Relaxed structures from a DFT study of gaseous Rh(acac)2; name: bis(acetylacetonato)rhodium

They can include metastable forms and fragments. An ion may have rearranged or come apart. Learned potentials proposed many of the starting structures.

The neutral form of Rh(acac)2 (10 C, 14 H, 4 O and 1 Rh atoms, doublet), relaxed in ωB97X-D3(BJ):
29
pbc="F F F"
Rh 0 -0.001 0
C 1.903 -1.79 -3.4
C 0.808 -1.406 -2.433
O 1.194 -0.682 -1.462
C -0.505 -1.856 -2.662
C -1.621 -1.579 -1.851
C -2.973 -2.135 -2.234
O -1.622 -0.882 -0.788
H 1.533 -2.399 -4.234
H 2.68 -2.349 -2.855
H 2.373 -0.875 -3.792
H -0.673 -2.473 -3.545
H -3.354 -2.752 -1.406
H -3.677 -1.3 -2.371
H -2.935 -2.736 -3.152
C -1.902 1.784 3.404
C -0.808 1.404 2.434
O -1.194 0.68 1.463
C 0.505 1.857 2.661
C 1.621 1.58 1.85
C 2.971 2.142 2.229
O 1.622 0.882 0.788
H -2.702 2.304 2.857
H -2.339 0.866 3.826
H -1.538 2.423 4.219
H 0.672 2.475 3.544
H 3.685 1.313 2.346
H 3.338 2.775 1.407
H 2.937 2.73 3.156

The cation of Rh(acac)2 (10 C, 14 H, 4 O and 1 Rh atoms, charge +1, singlet), relaxed in ωB97X-D3(BJ):
29
pbc="F F F"
Rh -1.426 -0.507 -0.287
C 0.298 -4.314 0.432
C 0.131 -2.914 -0.075
O -1.007 -2.382 0.137
C 1.181 -2.276 -0.779
C 1.094 -1.053 -1.426
C 2.224 -0.525 -2.261
O 0.069 -0.241 -1.421
H -0.301 -4.987 -0.203
H 1.344 -4.64 0.406
H -0.1 -4.385 1.455
H 2.117 -2.823 -0.883
H 3.074 -1.218 -2.274
H 1.868 -0.362 -3.29
H 2.545 0.45 -1.864
C -2.263 3.613 -0.834
C -1.707 2.353 -0.244
O -2.122 1.269 -0.77
C -0.816 2.406 0.855
C -0.358 1.316 1.578
C 0.479 1.489 2.812
O -0.592 0.056 1.319
H -2.206 3.561 -1.931
H -1.742 4.505 -0.467
H -3.329 3.684 -0.563
H -0.519 3.392 1.208
H 0.657 2.548 3.033
H -0.031 1.016 3.665
H 1.441 0.971 2.673

The anion of Rh(acac)2 (10 C, 14 H, 4 O and 1 Rh atoms, charge -1, singlet), relaxed in ωB97X-D3(BJ):
29
pbc="F F F"
Rh -0.002 -0.001 0.001
C 2.465 -0.472 3.508
C 1.837 -0.751 2.15
O 0.996 0.106 1.771
C 2.239 -1.914 1.45
C 1.762 -2.329 0.184
C 2.316 -3.615 -0.412
O 0.908 -1.741 -0.532
H 3.193 -1.24 3.806
H 2.965 0.51 3.479
H 1.67 -0.412 4.268
H 2.986 -2.549 1.931
H 2.776 -3.392 -1.388
H 1.486 -4.316 -0.593
H 3.062 -4.097 0.237
C -2.464 0.472 -3.508
C -1.838 0.75 -2.149
O -1 -0.109 -1.768
C -2.239 1.914 -1.45
C -1.763 2.327 -0.183
C -2.316 3.615 0.412
O -0.912 1.739 0.534
H -3.195 1.239 -3.805
H -1.668 0.419 -4.268
H -2.959 -0.512 -3.483
H -2.984 2.551 -1.932
H -3.062 4.097 -0.237
H -2.775 3.394 1.389
H -1.485 4.316 0.591
